Relaxed point defects in GeAs2Se4 (R-3m)

Each is one defect in a periodic cell, named by the atoms that it adds and removes. Nearby atoms may have rearranged, and its site needn't be the most stable one. Unless it was free, the lattice is the bulk crystal's, which may come from another functional.

One Se vacancy (As14Ge7Se27, charge +2), loosely relaxed in r2SCAN+rVV10:
48
Lattice="-9.5497 -3.3081 0 -7.6397 6.6162 0 -1.9099 -1.1027 -12.5643" pbc="T T T"
Ge -9.55 5.441 -12.381
Se -9.515 -3.257 -11.039
Se -3.805 0.091 -10.984
Se -9.562 3.34 -10.928
Se -15.338 0.139 -10.796
Se -7.622 0.068 -10.838
Se -13.319 3.363 -10.775
Se -11.429 -0.149 -10.638
As -11.503 4.206 -9.268
As -7.539 -2.348 -9.167
As -5.776 0.853 -9.226
As -7.469 4.165 -9.155
As -9.46 1.022 -9.106
As -11.458 -1.906 -8.961
As -13.322 1.081 -8.995
Se -5.751 -1.146 -7.769
Se -9.509 -0.943 -7.666
Se -15.233 2.193 -7.711
Se -7.495 2.19 -7.715
Se -11.419 2.318 -7.725
Se -13.298 -0.961 -7.629
Se -9.639 -3.187 -4.939
Se -3.826 0.045 -4.922
Se -7.624 -0.026 -4.81
Se -11.518 0.083 -4.832
Se -13.472 3.291 -4.806
Se -9.589 3.329 -4.835
Se -5.809 3.358 -4.835
As -11.509 -2.177 -3.662
As -7.703 -2.254 -3.529
As -5.702 0.933 -3.548
As -7.702 4.256 -3.485
As -13.512 1.12 -3.449
As -9.653 1.024 -3.302
As -11.396 4.256 -3.335
Se -5.729 -1.038 -1.653
Se -11.409 2.287 -1.731
Se -7.611 2.342 -1.719
Se -9.606 -0.975 -1.596
Se -15.301 2.264 -1.597
Se -3.832 2.25 -1.572
Se -9.581 5.524 -1.625
Ge -9.461 3.365 -0.259
Ge -3.813 0.012 -0.057
Ge -13.504 3.313 -0.06
Ge -5.702 3.295 -0.067
Ge -11.502 -0.14 -0.024
Ge -7.639 -0.116 -0.028

One Se vacancy (As14Ge7Se27, charge -2), relaxed in r2SCAN+rVV10:
48
Lattice="-9.5497 -3.3081 0 -7.6397 6.6162 0 -1.9099 -1.1027 -12.5643" pbc="T T T"
Ge -11.356 -4.254 -12.523
Ge -11.533 2.138 -12.536
Se -7.481 -0.115 -11.145
Se -11.42 0.107 -11.038
Se -9.572 -3.31 -10.928
Se -3.811 0.043 -10.888
Se -15.232 -0.032 -10.828
Se -9.486 3.206 -10.808
Se -13.362 3.259 -10.826
As -13.272 1.108 -9.356
As -5.486 1.275 -9.295
As -11.568 4.37 -9.213
As -7.601 4.45 -9.212
As -9.451 1.406 -9.112
As -11.243 -2.29 -8.989
As -7.597 -2.268 -8.754
Se -13.312 -1.115 -7.783
Se -11.406 2.242 -7.799
Se -7.609 2.332 -7.751
Se -15.202 2.144 -7.692
Se -9.471 5.551 -7.739
Se -5.661 -1.244 -7.628
Se -9.471 -1.298 -7.442
Se -11.54 0.101 -5.151
Se -9.556 3.291 -5.124
Se -7.695 0.129 -4.967
Se -3.788 -0.046 -4.851
Se -5.741 3.198 -4.915
Se -13.643 3.163 -4.85
Se -17.375 2.858 -4.381
As -9.652 1.225 -3.906
As -13.4 0.982 -3.793
As -11.04 4.53 -3.56
As -5.901 1.206 -3.541
As -7.606 -2.517 -3.275
As -11.459 -2.301 -3.292
As -8.96 5.391 -2.363
Se -5.712 -1.181 -1.682
Se -9.599 -1.156 -1.581
Se -3.817 2.146 -1.575
Se -11.433 2.197 -1.598
Se -7.614 2.165 -1.643
Se -15.226 2.255 -1.622
Ge -13.318 3.312 -0.251
Ge -7.51 0.012 -0.176
Ge -11.409 0.064 -0.104
Ge -5.739 3.091 -0.076
Ge -3.676 0.089 -0.006

One As vacancy (As13Ge7Se28, charge -3), loosely relaxed in r2SCAN+rVV10:
48
Lattice="-9.5497 -3.3081 0 -7.6397 6.6162 0 -1.9099 -1.1027 -12.5643" pbc="T T T"
Ge -11.456 -4.405 -12.541
Ge -13.42 -1.185 -12.479
Ge -5.732 -1.143 -12.516
Ge -15.188 2.214 -12.461
Ge -11.457 2.206 -12.544
Ge -7.711 2.284 -12.482
Se -9.562 -3.306 -10.973
Se -15.289 0.016 -11.019
Se -11.464 0.013 -10.982
Se -7.623 -0.023 -10.972
Se -3.839 0.008 -10.97
Se -13.331 3.315 -10.97
Se -9.545 3.324 -10.985
As -11.373 -2.356 -9.117
As -7.513 -2.086 -9.139
As -5.696 1.023 -9.111
As -13.255 1.077 -9.059
As -9.649 1.145 -9.133
As -7.642 4.456 -9.073
Se -13.343 -1.181 -7.751
Se -9.473 -1.088 -7.819
Se -5.735 -1.01 -7.811
Se -11.446 2.131 -7.802
Se -15.161 2.236 -7.769
Se -7.662 2.275 -7.762
Se -9.438 5.537 -7.795
Se -9.553 -3.335 -4.808
Se -11.517 -0.028 -4.801
Se -7.72 -0.018 -4.805
Se -3.87 -0.003 -4.816
Se -13.402 3.31 -4.808
Se -9.634 3.288 -4.82
Se -5.777 3.302 -4.81
As -7.689 -2.189 -3.36
As -13.387 1.101 -3.391
As -9.556 1.121 -3.378
As -5.744 1.098 -3.377
As -11.48 4.366 -3.372
As -7.634 4.475 -3.382
As -11.554 -2.176 -3.35
Se -9.56 -1.1 -1.683
Se -5.734 -1.072 -1.678
Se -15.302 2.214 -1.68
Se -11.478 2.237 -1.693
Se -7.652 2.194 -1.682
Se -3.816 2.203 -1.725
Se -9.55 5.528 -1.677
Ge -7.642 0.006 -0.021

One Ge vacancy (As14Ge6Se28, charge -2), relaxed in r2SCAN+rVV10:
48
Lattice="-9.5497 -3.3081 0 -7.6397 6.6162 0 -1.9099 -1.1027 -12.5643" pbc="T T T"
Ge -15.242 2.151 -12.551
Ge -13.302 -1.071 -12.539
Ge -11.478 2.191 -12.522
Se -11.469 -0.004 -10.973
Se -7.644 0.012 -10.97
Se -13.338 3.289 -10.97
Se -9.569 -3.31 -10.912
Se -15.259 0.021 -10.925
Se -3.813 -0.012 -10.902
Se -9.515 3.302 -10.919
As -7.853 -2.309 -9.351
As -5.442 0.952 -9.275
As -13.353 1.093 -9.262
As -9.46 1.367 -9.277
As -11.344 -2.233 -9.083
As -7.563 4.34 -9.14
As -11.469 4.429 -9.095
Se -9.479 -1.199 -7.793
Se -13.287 -1.066 -7.774
Se -5.572 -1.063 -7.771
Se -15.246 2.188 -7.829
Se -11.435 2.252 -7.787
Se -7.687 2.298 -7.75
Se -9.497 5.551 -7.744
Se -9.598 -3.34 -4.825
Se -11.413 -0.092 -4.821
Se -7.665 -0.042 -4.781
Se -13.52 3.273 -4.804
Se -5.811 3.283 -4.798
Se -9.618 3.413 -4.778
Se -3.853 0.023 -4.742
As -7.631 -2.245 -3.475
As -7.746 4.432 -3.492
As -11.544 -2.139 -3.427
As -9.634 0.827 -3.299
As -5.748 1.1 -3.306
As -13.651 1.248 -3.299
As -11.245 4.507 -3.214
Se -15.282 2.223 -1.67
Se -9.531 5.521 -1.656
Se -9.582 -1.095 -1.65
Se -5.758 -1.071 -1.6
Se -11.454 2.203 -1.598
Se -7.63 2.214 -1.595
Se -3.839 2.193 -1.647
Ge -7.62 0.013 -0.041
Ge -3.852 0.041 -0.029
Ge -5.799 3.266 -0.026

One interstitial Se atom (As14Ge7Se29, charge -2), relaxed in r2SCAN+rVV10:
50
Lattice="-9.5497 -3.3081 0 -7.6397 6.6162 0 -1.9099 -1.1027 -12.5643" pbc="T T T"
Ge -5.773 -1.101 -12.554
Ge -13.35 -1.053 -12.452
Se -9.234 3.151 -11.517
Se -7.65 0.021 -11.104
Se -9.55 -3.252 -10.997
Se -15.302 0.009 -11.022
Se -11.416 0.063 -11.025
Se -13.371 3.361 -10.989
Se -3.885 0.133 -10.948
As -5.551 1.184 -9.501
As -7.43 -2.427 -9.373
Se -10.672 4.026 -9.379
As -11.208 -1.872 -9.277
As -13.402 1.059 -9.075
As -8.311 4.544 -8.847
As -9.864 1.463 -8.744
Se -13.472 -1.065 -7.896
Se -15.189 2.24 -7.856
Se -9.515 -0.903 -7.821
Se -5.82 -0.936 -7.78
Se -7.916 2.441 -7.598
Se -1.704 -0.45 -7.315
Se -11.764 1.76 -7.245
As -11.395 4.616 -7.14
Se -5.711 3.303 -4.979
Se -9.368 -3.285 -4.896
Se -11.511 -0.147 -4.89
Se -7.646 0.042 -4.912
Se -3.867 0.038 -4.903
Se -13.376 3.241 -4.833
Se -9.603 3.332 -4.825
As -5.627 1.119 -3.666
As -13.261 1.011 -3.573
As -7.593 4.538 -3.545
As -7.604 -2.28 -3.375
As -11.443 -2.13 -3.354
As -9.335 1.012 -3.396
As -11.384 4.251 -3.367
Se -9.536 -1.074 -1.787
Se -3.685 2.124 -1.841
Se -11.488 2.237 -1.761
Se -7.591 2.207 -1.817
Se -15.254 2.306 -1.775
Se -9.473 5.459 -1.767
Se -5.722 -1.084 -1.646
Ge -9.332 3.306 -0.293
Ge -17.037 3.161 -0.2
Ge -5.499 3.134 -0.132
Ge -13.257 3.43 -0.119
Ge -7.602 -0.051 -0.018

One interstitial As atom (As15Ge7Se28, charge +5), loosely relaxed in r2SCAN+rVV10:
50
Lattice="-9.5497 -3.3081 0 -7.6397 6.6162 0 -1.9099 -1.1027 -12.5643" pbc="T T T"
Ge -11.594 2.159 -12.388
Se -3.663 -0.009 -11.082
Se -9.522 3.321 -11.125
Se -9.518 -3.298 -11
Se -15.196 0.028 -10.867
Se -7.622 0.06 -10.852
Se -13.418 3.362 -10.916
Se -11.471 0.076 -10.78
As -9.338 5.401 -9.803
As -5.824 0.865 -9.298
As -9.558 1.102 -9.264
As -13.19 1.014 -9.164
As -7.883 -2.303 -9.056
As -7.132 4.101 -9.075
As -11.884 4.267 -9.142
As -11.598 -2.051 -8.399
Se -11.447 2.313 -7.76
Se -5.889 -1.158 -7.735
Se -7.42 2.124 -7.742
Se -15.31 2.239 -7.651
Se -9.469 -0.929 -7.604
Se -13.383 -0.803 -7.513
Se -2.383 -0.634 -6.898
Se -3.626 0.045 -5.006
Se -9.453 -3.278 -4.877
Se -11.45 -0.009 -4.865
Se -13.392 3.278 -4.905
Se -9.613 3.282 -4.893
Se -7.697 0.08 -4.842
Se -5.823 3.301 -4.798
As -7.558 -2.27 -3.555
As -11.476 4.202 -3.556
As -11.406 -2.261 -3.5
As -9.647 1.059 -3.512
As -7.657 4.438 -3.52
As -13.363 0.971 -3.418
As -6 1.206 -3.354
Se -15.243 2.2 -1.737
Se -7.53 2.238 -1.716
Se -3.705 2.242 -1.733
Se -11.446 2.273 -1.7
Se -9.569 5.544 -1.696
Se -9.519 -1.005 -1.649
Se -5.727 -1.051 -1.536
Ge -17.238 3.266 -0.412
Ge -11.402 -0.123 -0.158
Ge -7.602 -0.047 -0.172
Ge -13.439 3.259 -0.174
Ge -3.737 -0.042 -0.052
Ge -5.606 3.271 -0.107

One interstitial As atom (As15Ge7Se28, charge +3), loosely relaxed in r2SCAN+rVV10:
50
Lattice="-9.5497 -3.3081 0 -7.6397 6.6162 0 -1.9099 -1.1027 -12.5643" pbc="T T T"
Ge -9.553 -1.085 -12.518
Ge -11.47 2.214 -12.544
Ge -9.511 5.484 -12.535
Se -3.797 0.018 -10.985
Se -13.369 3.295 -10.99
Se -9.531 3.285 -10.999
Se -9.537 -3.293 -10.923
Se -15.295 -0.02 -10.893
Se -11.448 -0.014 -10.924
Se -7.631 0.005 -10.94
As -11.44 4.401 -9.476
As -9.389 1.019 -9.272
As -7.723 -2.324 -9.203
As -11.457 -2.087 -9.21
As -13.411 1.103 -9.186
As -5.653 1.186 -9.237
As -7.59 4.319 -9.156
Se -5.636 -1.143 -7.882
Se -11.378 2.279 -7.9
Se -9.493 -1.092 -7.8
Se -13.32 -1.047 -7.793
Se -15.285 2.173 -7.768
Se -7.558 2.196 -7.795
Se -9.568 5.533 -7.813
As -11.445 4.43 -6.286
Se -9.54 -3.273 -4.804
Se -11.508 -0.051 -4.776
Se -7.718 0.013 -4.771
Se -13.349 3.292 -4.757
Se -5.786 3.301 -4.769
Se -3.894 -0.07 -4.667
Se -9.642 3.357 -4.688
As -11.414 -2.201 -3.382
As -7.669 -2.127 -3.426
As -13.376 0.99 -3.36
As -7.561 4.533 -3.371
As -9.626 1.011 -3.329
As -5.896 1.189 -3.294
As -11.475 4.42 -3.092
Se -9.535 -1.075 -1.677
Se -5.747 -1.073 -1.573
Se -15.292 2.196 -1.647
Se -11.481 2.196 -1.585
Se -7.645 2.204 -1.634
Se -3.829 2.224 -1.645
Se -9.549 5.531 -1.582
Ge -5.724 3.293 -0.053
Ge -11.457 -0.001 -0.009
Ge -3.813 -0.007 -0.024
Ge -13.409 3.337 -0.034

One interstitial Ge atom (As14Ge8Se28, charge +4), loosely relaxed in r2SCAN+rVV10:
50
Lattice="-9.5497 -3.3081 0 -7.6397 6.6162 0 -1.9099 -1.1027 -12.5643" pbc="T T T"
Ge -11.564 2.137 -12.554
Ge -5.662 -1.265 -12.529
Se -13.332 3.301 -11.006
Se -9.506 -3.251 -10.874
Se -15.227 -0.019 -10.893
Se -7.625 0.003 -10.891
Se -9.547 3.287 -10.925
Se -11.452 -0.017 -10.848
Se -3.772 -0.033 -10.811
As -7.728 -2.318 -9.259
As -9.296 0.875 -9.299
As -5.654 1.41 -9.308
As -7.921 4.278 -9.305
As -11.507 4.65 -9.324
As -11.36 -2.308 -9.174
As -13.034 0.927 -9.109
Se -7.577 2.269 -7.863
Se -13.275 -1.083 -7.761
Se -9.382 -1.137 -7.792
Se -9.498 5.483 -7.797
Se -5.63 -1.074 -7.741
Se -15.263 2.295 -7.661
Se -11.394 2.054 -7.556
Ge -13.279 3.319 -6.89
Se -3.755 0.012 -4.928
Se -9.572 3.323 -4.852
Se -9.603 -3.244 -4.803
Se -11.545 -0.132 -4.784
Se -7.822 0.083 -4.824
Se -5.813 3.266 -4.805
Se -13.401 3.388 -4.558
As -11.407 4.57 -3.608
As -11.513 -2.276 -3.45
As -9.646 1.143 -3.437
As -5.958 1.211 -3.403
As -7.654 4.439 -3.387
As -7.957 -2.002 -3.317
As -13.383 0.772 -3.312
Se -7.624 2.218 -1.717
Se -3.847 2.223 -1.668
Se -9.559 -1.064 -1.638
Se -5.693 -1.065 -1.561
Se -15.305 2.221 -1.636
Se -11.508 2.2 -1.53
Se -9.512 5.475 -1.521
Ge -13.394 3.438 -0.149
Ge -5.744 3.368 -0.066
Ge -7.627 6.532 -0.091
Ge -7.596 -0.047 -0.025
Ge -11.548 0.132 -0.025

One interstitial Ge atom (As14Ge8Se28, charge +2), loosely relaxed in r2SCAN+rVV10:
50
Lattice="-9.5497 -3.3081 0 -7.6397 6.6162 0 -1.9099 -1.1027 -12.5643" pbc="T T T"
Ge -11.455 2.211 -12.554
Ge -9.558 -1.09 -12.53
Ge -19.062 2.206 -12.536
Se -3.8 0.01 -10.974
Se -13.377 3.3 -10.988
Se -9.537 3.293 -10.993
Se -9.535 -3.289 -10.928
Se -15.294 -0.015 -10.925
Se -11.445 -0.008 -10.926
Se -7.632 0.006 -10.933
As -11.453 4.393 -9.48
As -9.438 1.047 -9.261
As -7.704 -2.278 -9.207
As -11.437 -2.116 -9.213
As -13.397 1.086 -9.192
As -5.683 1.181 -9.234
As -7.59 4.36 -9.137
Se -5.656 -1.117 -7.89
Se -11.404 2.237 -7.893
Se -13.315 -1.053 -7.796
Se -9.498 -1.081 -7.798
Se -15.271 2.191 -7.767
Se -7.572 2.211 -7.784
Se -9.527 5.54 -7.83
Ge -11.453 4.42 -6.286
Se -9.555 -3.289 -4.803
Se -11.511 -0.046 -4.773
Se -7.705 -0.001 -4.783
Se -5.779 3.29 -4.77
Se -3.871 -0.025 -4.675
Se -13.388 3.285 -4.742
Se -9.621 3.329 -4.681
As -11.431 -2.187 -3.378
As -7.679 -2.16 -3.441
As -13.393 1.015 -3.356
As -7.578 4.483 -3.365
As -9.596 1.021 -3.333
As -5.844 1.16 -3.306
As -11.462 4.431 -3.091
Se -9.532 -1.081 -1.644
Se -5.738 -1.082 -1.578
Se -15.294 2.192 -1.642
Se -11.477 2.204 -1.595
Se -7.644 2.204 -1.638
Se -3.831 2.218 -1.644
Se -9.54 5.526 -1.584
Ge -11.457 0 -0.007
Ge -3.825 -0.005 -0.015
Ge -13.408 3.308 -0.032
Ge -5.719 3.298 -0.042

One interstitial Ge atom (As14Ge8Se28, charge +3, atomic moments summing to 0.6 μB), loosely relaxed in r2SCAN+rVV10:
50
Lattice="-9.5497 -3.3081 0 -7.6397 6.6162 0 -1.9099 -1.1027 -12.5643" pbc="T T T"
Ge -5.692 -1.195 -12.55
Se -13.362 3.317 -11
Se -9.529 -3.281 -10.933
Se -15.248 -0.023 -10.928
Se -11.448 -0.009 -10.912
Se -7.644 -0.014 -10.908
Se -3.8 -0.021 -10.886
Se -9.557 3.308 -10.927
As -7.686 -2.251 -9.313
As -9.359 0.945 -9.269
As -13.177 0.975 -9.256
As -5.682 1.356 -9.279
As -7.836 4.327 -9.281
As -11.455 4.565 -9.324
As -11.398 -2.248 -9.201
Se -13.292 -1.053 -7.814
Se -9.436 -1.119 -7.829
Se -5.665 -1.044 -7.781
Se -7.585 2.243 -7.839
Se -15.296 2.253 -7.759
Se -9.529 5.497 -7.816
Se -11.4 2.156 -7.722
Ge -13.336 3.318 -6.872
Se -9.605 -3.282 -4.786
Se -11.538 -0.063 -4.773
Se -7.754 0.021 -4.793
Se -3.828 -0.019 -4.792
Se -5.768 3.234 -4.769
Se -9.581 3.324 -4.778
Se -13.409 3.309 -4.51
As -11.493 -2.227 -3.438
As -9.613 1.147 -3.414
As -5.829 1.104 -3.41
As -7.625 4.413 -3.39
As -7.878 -2.07 -3.302
As -13.386 0.859 -3.276
As -11.346 4.523 -3.34
Se -9.562 -1.081 -1.624
Se -5.735 -1.102 -1.572
Se -15.294 2.204 -1.613
Se -11.474 2.203 -1.575
Se -7.639 2.213 -1.648
Se -3.836 2.199 -1.626
Se -9.53 5.508 -1.592
Ge -5.763 3.34 -0.086
Ge -13.362 3.376 -0.059
Ge -7.61 -0.011 -0.046
Ge -11.496 0.079 -0.032
Ge -17.161 3.289 -0.031
Ge -9.581 3.271 -0.028

Se in place of one As atom (As13Ge7Se29, charge +1), loosely relaxed in r2SCAN+rVV10:
49
Lattice="-9.5497 -3.3081 0 -7.6397 6.6162 0 -1.9099 -1.1027 -12.5643" pbc="T T T"
Ge -5.811 -1.103 -12.556
Ge -11.497 2.124 -12.547
Ge -15.302 2.162 -12.544
Ge -9.561 -1.146 -12.323
Se -15.3 -0.02 -11.056
Se -9.563 -3.328 -11.011
Se -13.413 3.185 -10.991
Se -7.599 -0.088 -10.872
Se -3.803 -0.056 -10.93
Se -11.421 -0.033 -10.905
Se -9.538 3.319 -10.905
Se -11.335 4.437 -9.679
As -9.712 1.138 -9.214
As -7.57 -1.995 -9.141
As -11.359 -2.335 -9.001
As -13.357 1.094 -8.959
As -5.692 1.116 -9.009
As -7.526 4.401 -8.896
Se -9.497 -1.065 -7.776
Se -5.754 -1.01 -7.774
Se -11.453 2.149 -7.783
Se -13.247 -1.228 -7.656
Se -7.579 2.242 -7.67
Se -15.145 2.124 -7.608
Se -9.304 5.526 -7.593
Se -11.49 0.008 -4.862
Se -7.691 0.02 -4.869
Se -5.691 3.215 -4.863
Se -13.49 3.266 -4.896
Se -9.614 -3.207 -4.824
Se -3.863 -0.077 -4.792
Se -9.596 3.239 -4.813
As -13.439 1.139 -3.64
As -7.759 -2.104 -3.537
As -5.749 1.146 -3.466
As -9.607 1.198 -3.49
As -11.376 -2.171 -3.439
As -11.562 4.574 -3.271
As -7.796 4.307 -3.237
Se -9.558 -1.137 -1.669
Se -15.31 2.183 -1.669
Se -7.649 2.254 -1.748
Se -9.568 5.451 -1.719
Se -5.677 -1.135 -1.632
Se -11.433 2.158 -1.526
Se -3.896 2.215 -1.537
Ge -9.507 -3.21 -0.153
Ge -5.697 3.431 -0.174
Ge -11.565 0.071 -0.041

Se in place of one Ge atom (As14Ge6Se29, charge +2), relaxed in r2SCAN+rVV10:
49
Lattice="-9.5497 -3.3081 0 -7.6397 6.6162 0 -1.9099 -1.1027 -12.5643" pbc="T T T"
Ge -9.567 -1.044 -12.489
Ge -7.657 2.327 -12.513
Ge -15.278 2.125 -12.445
Se -3.833 -0.054 -11.128
Se -11.386 -0.009 -10.994
Se -9.558 3.372 -11.029
Se -7.634 -0.084 -10.94
Se -15.245 0.004 -10.946
Se -9.408 -3.296 -10.806
Se -13.346 3.353 -10.811
As -7.569 -2.213 -9.443
As -9.545 1.051 -9.192
As -13.4 1.239 -9.14
As -7.539 4.407 -9.145
As -11.406 4.459 -9.06
As -11.471 -2.147 -9.002
As -5.639 1.048 -8.918
Se -9.646 -0.993 -7.769
Se -15.231 2.185 -7.791
Se -11.404 2.307 -7.759
Se -13.326 -1.096 -7.674
Se -7.524 2.095 -7.718
Se -9.387 5.551 -7.715
Se -5.539 -1.08 -7.646
Se -9.699 -3.374 -4.877
Se -11.585 0.072 -4.851
Se -13.539 3.256 -4.947
Se -5.769 3.268 -4.902
Se -7.669 -0.121 -4.827
Se -3.871 0.022 -4.776
Se -9.455 3.19 -4.814
As -13.456 1.157 -3.652
As -7.64 4.384 -3.588
As -7.676 -2.247 -3.533
As -11.579 -2.156 -3.419
As -5.718 1.011 -3.446
As -9.553 1.208 -3.347
As -11.543 4.467 -3.134
Se -9.686 5.474 -1.765
Se -5.758 -1.169 -1.748
Se -11.454 2.257 -1.655
Se -7.715 2.184 -1.571
Se -3.845 2.183 -1.638
Se -9.524 -1.191 -1.538
Se -15.277 2.244 -1.446
Ge -3.825 0.088 -0.152
Ge -9.54 3.273 -0.076
Se -9.561 -3.273 -0.016
Ge -11.456 -0.058 -0.034

As in place of one Se atom (As15Ge7Se27, charge -1), loosely relaxed in r2SCAN+rVV10:
49
Lattice="-9.5497 -3.3081 0 -7.6397 6.6162 0 -1.9099 -1.1027 -12.5643" pbc="T T T"
Ge -5.708 -1.111 -12.56
Ge -13.4 -1.109 -12.531
Ge -15.265 2.216 -12.539
Ge -11.459 2.18 -12.523
Se -15.242 -0.035 -10.989
Se -3.816 -0.002 -10.954
Se -11.456 0.051 -10.987
Se -13.396 3.295 -10.99
Se -9.551 3.303 -10.959
Se -9.549 -3.307 -10.936
Se -7.635 -0.004 -10.946
As -7.591 -2.24 -9.227
As -13.332 1.081 -9.212
As -9.528 1.084 -9.204
As -5.689 1.106 -9.212
As -11.411 -2.329 -9.059
As -7.703 4.446 -9.042
As -11.363 4.457 -9.038
Se -13.336 -1.081 -7.781
Se -9.481 -1.109 -7.791
Se -5.664 -1.067 -7.773
Se -15.223 2.227 -7.792
Se -11.401 2.212 -7.771
Se -7.597 2.22 -7.782
As -9.504 5.515 -7.649
Se -9.6 -3.323 -4.798
Se -11.515 -0.008 -4.803
Se -7.683 -0.017 -4.807
Se -3.878 -0.002 -4.799
Se -13.417 3.299 -4.802
Se -9.606 3.291 -4.803
Se -5.793 3.282 -4.806
As -11.499 -2.226 -3.382
As -7.678 -2.176 -3.36
As -13.387 1.105 -3.382
As -9.591 1.105 -3.399
As -5.773 1.12 -3.383
As -11.516 4.393 -3.404
As -7.661 4.416 -3.396
Se -9.531 -1.105 -1.67
Se -5.743 -1.095 -1.657
Se -15.297 2.206 -1.658
Se -11.473 2.215 -1.677
Se -7.659 2.209 -1.657
Se -3.826 2.211 -1.664
Se -9.555 5.548 -1.663
Ge -7.655 -0.012 -0.009
Ge -5.743 3.32 -0.007
Ge -7.653 6.603 -0.029

As in place of one Ge atom (As15Ge6Se28, charge +1), relaxed in r2SCAN+rVV10:
49
Lattice="-9.5497 -3.3081 0 -7.6397 6.6162 0 -1.9099 -1.1027 -12.5643" pbc="T T T"
Ge -7.638 2.21 -12.543
Se -9.56 -3.332 -10.954
Se -7.639 -0.01 -10.952
Se -3.786 -0.021 -10.983
Se -9.535 3.338 -10.97
Se -15.272 -0.01 -10.929
Se -11.447 0.004 -10.936
Se -13.37 3.307 -10.928
As -11.452 -2.226 -9.196
As -7.55 -2.2 -9.165
As -9.536 1.04 -9.181
As -13.329 1.107 -9.186
As -11.408 4.404 -9.18
As -7.592 4.42 -9.203
As -5.724 1.148 -9.149
Se -13.329 -1.098 -7.783
Se -9.526 -1.075 -7.789
Se -5.683 -1.102 -7.771
Se -15.222 2.234 -7.788
Se -11.389 2.222 -7.78
Se -7.545 2.21 -7.779
Se -9.498 5.525 -7.781
Se -9.602 -3.325 -4.794
Se -11.554 -0.012 -4.792
Se -7.711 -0.021 -4.789
Se -3.881 -0.029 -4.79
Se -13.412 3.307 -4.796
Se -9.57 3.275 -4.789
Se -5.771 3.301 -4.789
As -11.524 -2.209 -3.371
As -7.698 -2.197 -3.389
As -13.374 1.072 -3.433
As -5.772 1.111 -3.384
As -9.553 1.176 -3.403
As -11.546 4.416 -3.404
As -7.648 4.449 -3.389
Se -5.727 -1.108 -1.652
Se -3.825 2.206 -1.654
Se -9.561 -1.142 -1.603
Se -15.312 2.225 -1.598
Se -11.458 2.213 -1.624
Se -7.653 2.192 -1.641
Se -9.54 5.531 -1.621
As -9.548 -3.3 -0.012
Ge -11.468 0.001 -0.019
Ge -7.633 0.018 -0.005
Ge -3.824 -0.005 -0.01
Ge -13.359 3.318 -0.011
Ge -9.558 3.301 -0.01

Ge in place of one Se atom (As14Ge8Se27, charge -2), loosely relaxed in r2SCAN+rVV10:
49
Lattice="-9.5497 -3.3081 0 -7.6397 6.6162 0 -1.9099 -1.1027 -12.5643" pbc="T T T"
Ge -15.29 2.332 -12.484
Ge -13.454 -1.187 -12.437
Ge -11.381 2.176 -12.437
Se -9.54 -3.307 -11.044
Se -11.411 0.042 -10.977
Se -3.816 0.019 -11.032
Se -9.538 3.27 -11.029
Se -13.384 3.354 -10.974
Se -15.281 -0.093 -10.946
Se -7.613 -0.032 -10.862
As -7.503 -2.204 -9.289
As -9.524 1.016 -9.283
As -5.741 1.171 -9.347
As -13.342 1.088 -9.189
As -11.413 -2.325 -8.795
As -11.326 4.453 -8.753
As -7.711 4.478 -8.767
Se -13.29 -1.059 -7.768
Se -9.5 -1.084 -7.768
Se -5.688 -1.15 -7.752
Se -7.568 2.225 -7.777
Se -15.206 2.157 -7.728
Se -11.426 2.217 -7.723
Ge -9.503 5.537 -7.204
Se -9.568 -3.323 -4.854
Se -7.665 -0.056 -4.868
Se -11.514 0.025 -4.866
Se -3.875 0.061 -4.89
Se -9.595 3.281 -4.868
Se -5.871 3.228 -4.845
Se -13.388 3.291 -4.836
As -5.758 1.142 -3.472
As -9.631 1.191 -3.489
As -11.592 -2.26 -3.423
As -7.774 -2.13 -3.424
As -13.267 1.154 -3.417
As -11.575 4.327 -3.386
As -7.615 4.367 -3.421
Se -11.475 2.237 -1.85
Se -9.499 -1.113 -1.683
Se -15.318 2.167 -1.656
Se -7.694 2.231 -1.707
Se -3.798 2.203 -1.72
Se -9.594 5.574 -1.698
Se -5.736 -1.148 -1.647
Ge -9.549 -3.302 -0.113
Ge -3.734 0.023 -0.088
Ge -5.824 3.386 -0.072
Ge -7.677 -0.111 -0.042

Ge in place of one Se atom (As14Ge8Se27, charge -1, atomic moments summing to 0.6 μB), relaxed in r2SCAN+rVV10:
49
Lattice="-9.5497 -3.3081 0 -7.6397 6.6162 0 -1.9099 -1.1027 -12.5643" pbc="T T T"
Ge -13.452 -1.179 -12.455
Ge -15.295 2.313 -12.496
Ge -11.386 2.171 -12.437
Se -9.511 -3.308 -11.034
Se -11.422 0.04 -10.96
Se -3.837 0.029 -11.037
Se -13.379 3.331 -10.98
Se -9.544 3.252 -11.036
Se -15.286 -0.088 -10.938
Se -7.62 -0.032 -10.86
As -5.744 1.13 -9.366
As -7.561 -2.21 -9.334
As -9.536 1.064 -9.311
As -13.353 1.091 -9.218
As -11.428 -2.276 -8.73
As -7.71 4.438 -8.691
As -11.39 4.463 -8.7
Se -9.485 -1.091 -7.772
Se -7.571 2.19 -7.75
Se -5.74 -1.147 -7.725
Se -13.291 -1.044 -7.742
Se -15.228 2.135 -7.722
Se -11.449 2.22 -7.72
Ge -9.536 5.555 -7.215
Se -9.579 -3.35 -4.867
Se -11.514 0.027 -4.865
Se -7.65 -0.045 -4.854
Se -3.823 0.016 -4.892
Se -9.594 3.3 -4.862
Se -5.846 3.237 -4.842
Se -13.39 3.3 -4.843
As -11.573 -2.284 -3.462
As -9.641 1.166 -3.458
As -7.609 4.401 -3.468
As -7.689 -2.084 -3.41
As -13.256 1.168 -3.432
As -5.782 1.182 -3.424
As -11.524 4.327 -3.421
Se -11.453 2.223 -1.851
Se -5.748 -1.157 -1.657
Se -9.499 -1.09 -1.679
Se -7.668 2.217 -1.719
Se -3.804 2.193 -1.714
Se -9.58 5.565 -1.698
Se -15.317 2.174 -1.642
Ge -9.546 -3.311 -0.157
Ge -7.672 -0.121 -0.069
Ge -3.713 0.051 -0.087
Ge -5.81 3.388 -0.095
